Relaxed structures from a DFT study of an O vacancy in a stack of amorphous HfO2 between Pt(111) electrodes

They can include metastable forms and reference structures, such as a clean host or a free molecule. Learned potentials proposed many of the starting structures, and made any amorphous part.

A periodic cell (Hf46O91Pt75), relaxed in r2SCAN:
212
Lattice="10.0476 0 0 0.3865 10.0402 0 -0.5314 -0.224 28.2501" pbc="T T T"
Pt 1.666 0.642 0.023
Pt 4.261 1.262 0.021
Pt 3.182 5.987 0.034
Pt 8.691 7.392 0.018
Pt 9.464 10.022 0.04
Pt 0.614 5.338 0.082
Pt 6.796 3.585 2.111
Pt 6.011 0.901 2.182
Pt 7.563 6.222 2.24
Pt 5.601 8.178 2.178
Pt 3.275 0.146 2.326
Pt 8.715 1.542 2.257
Pt 1.343 2.19 2.345
Pt 4.038 2.871 2.263
Pt 9.493 4.195 2.32
Pt 4.829 5.521 2.257
Pt 2.894 7.548 2.343
Pt 8.306 8.902 2.288
Pt 2.146 4.854 2.367
Pt 10.266 6.88 2.393
Pt 0.969 9.532 2.371
Pt 5.699 2.395 4.423
Pt 5.321 9.724 4.434
Pt 7.625 0.383 4.509
Pt 2.972 1.759 4.536
Pt 8.372 3.076 4.525
Pt 6.48 5.063 4.462
Pt 4.535 7.081 4.539
Pt 7.244 7.725 4.532
Pt 0.254 1.116 4.633
Pt 1.01 3.814 4.618
Pt 3.749 4.445 4.56
Pt 9.153 5.765 4.629
Pt 2.549 9.085 4.629
Pt 1.792 6.458 4.717
Pt 9.92 8.446 4.657
Pt 4.612 1.234 6.661
Pt 7.316 1.934 6.742
Pt 5.391 3.917 6.691
Pt 6.942 9.302 6.747
Pt 1.873 0.631 6.83
Pt 2.635 3.318 6.779
Pt 8.053 4.646 6.841
Pt 6.13 6.6 6.788
Pt 4.213 8.639 6.78
Pt 9.23 -0.022 6.913
Pt 9.97 2.681 6.908
Pt 3.434 5.993 6.877
Pt 8.827 7.343 6.903
Pt 0.686 5.335 7.008
Pt 1.452 8.016 7.06
Pt 4.271 2.749 8.937
Pt 3.543 0.184 9.033
Pt 6.207 0.796 9.045
Pt 1.578 2.215 9.098
Pt 6.979 3.416 9.104
Pt 2.314 4.88 9.114
Pt 5.128 5.415 9.056
Pt 5.842 8.207 9.082
Pt 8.857 1.488 9.243
Pt 7.725 6.23 9.16
Pt 3.136 7.588 9.162
Pt 9.611 4.157 9.281
Pt 8.482 8.888 9.335
Pt 1.194 9.64 9.302
Pt 0.326 6.906 9.359
O 2.717 4.865 11.096
O 5.273 4.721 11.152
O 3.279 7.724 11.236
O 9.307 4.268 11.336
O 0.978 0.081 11.359
Hf 3.895 3.094 11.531
O 10.029 6.806 11.502
Hf 4.978 6.738 11.606
Hf 9.07 0.806 11.869
Hf 7.218 4.072 11.852
O 3.779 0.989 11.978
Hf 1.457 8.157 12.041
O 5.933 8.408 12.093
O 7.25 -0.008 12.201
Hf 1.004 4.901 12.228
Hf 8.021 7.96 12.154
O 7.077 6.098 12.298
O 8.085 2.393 12.584
O 5.543 2.84 12.719
O 2.275 3.132 12.745
O 9.725 8.963 12.985
Hf 5.367 0.224 13.132
O 0.216 1.622 13.33
O 1.912 6.476 13.27
Hf 2.182 1.14 13.408
O 4.728 6.455 13.581
O 2.301 9.044 13.671
O 7.29 4.221 14.033
O 0.128 4.432 14.005
O 7.817 7.717 14.16
O 4.062 1.549 14.403
Hf 8.91 2.769 14.463
O 4.747 9.11 14.54
Hf 6.574 6.095 14.646
Hf 3.318 7.501 14.628
O 6.514 0.894 14.744
Hf 5.661 2.856 14.857
Hf 9.451 8.804 15.165
O 9.014 0.897 15.428
O 1.95 1.144 15.44
O 0.372 7.106 15.427
O 5.124 4.585 15.59
Hf 0.906 5.297 15.738
O 2.81 5.8 15.825
Hf 3.765 0.242 16.173
O 7.44 2.884 16.162
O -0.099 3.335 16.214
O 5.478 7.004 16.182
O 7.804 5.995 16.286
O 3.218 8.383 16.47
O 8.047 8.863 16.577
O 5.035 1.861 16.685
Hf 7.12 0.818 16.85
O 0.627 9.286 16.788
Hf 0.511 1.355 16.936
Hf 4.316 5.629 17.278
Hf 8.376 4.422 17.398
O 5.854 9.514 17.604
O 0.34 5.25 17.701
Hf 6.867 7.593 17.673
O 2.208 0.45 17.809
O 8.841 1.121 17.988
Hf 1.897 8.409 18.039
O 3.338 3.986 18.136
O 6.088 4.432 18.081
Hf 4.921 2.775 18.518
O 2.661 6.471 18.581
O 0.985 2.656 18.683
O 6.65 1.588 18.844
O 5.21 6.803 18.82
O 7.935 6.141 18.868
O 8.34 3.664 19.184
O 4.169 1.112 19.346
Hf 1.526 4.639 19.382
O 7.526 8.505 19.492
O 0.499 7.995 19.56
Hf 2.221 1.314 19.725
O 2.935 8.874 19.769
Hf 8.734 1.817 19.925
Hf 5.871 0.019 19.99
O 0.38 0.519 20.128
Hf 6.715 4.739 20.123
O 5.058 3.573 20.392
Hf 3.853 7.083 20.366
Hf 8.933 7.219 20.411
O 0.028 5.299 20.609
O 2.374 3.026 20.843
O 2.693 5.524 21.011
O 7.549 0.699 21.079
O 5.24 8.526 21.252
Hf 1.446 8.994 21.299
O 7.461 3.324 21.396
O 5.22 5.84 21.407
O 7.776 5.859 21.529
O -0.274 2.569 21.597
O 5.158 0.981 21.673
O 2.488 0.541 21.755
Hf 3.871 4.028 22.049
O 0.248 7.612 22.138
O 2.885 7.842 22.297
O 7.958 8.315 22.281
Hf 9.106 4.385 22.356
Hf 6.369 7.134 22.479
Hf 6.749 1.837 22.687
Hf 1.257 1.996 22.72
O 0.345 0.071 22.898
Hf 4.445 9.788 22.887
O 1.095 4.214 22.96
O 5.559 3.526 23.27
Hf 1.593 6.249 23.267
O 3.081 2.617 23.409
O 3.333 5.215 23.721
Hf 9.337 8.9 23.714
O 9.488 5.852 23.768
O 7.969 0.679 23.9
O 5.404 8.225 23.928
O 5.363 0.869 23.999
O 8.094 3.264 23.952
O 6.636 5.983 24.085
O 0.74 2.402 24.747
O 1.055 7.822 24.658
O 3.019 0.083 24.842
Hf 2.403 3.764 24.993
Hf 6.218 4.233 25.07
O 8.35 7.804 25.246
Hf 8.845 1.876 25.341
O 1.375 5.415 25.386
O -0.318 0.027 25.517
Hf 6.366 7.514 25.574
Hf 9.553 6.155 25.744
Hf 4.808 1.174 25.817
O 4.315 3.296 25.795
Hf 1.853 9.28 25.805
O 6.731 2.176 25.971
O 8.017 4.817 26.111
O 5.374 5.877 26.188
O 6.063 9.416 26.236
Pt 6.631 1.855 28.117
Pt 9.326 2.398 28.104
Pt 1.863 3.091 28.101
Pt 4.502 3.659 28.149
Pt 7.511 4.515 28.149
Pt 0.751 7.759 28.125
Pt 3.363 8.42 28.109
Pt 5.328 6.351 28.185
Pt 6.148 9.114 28.243
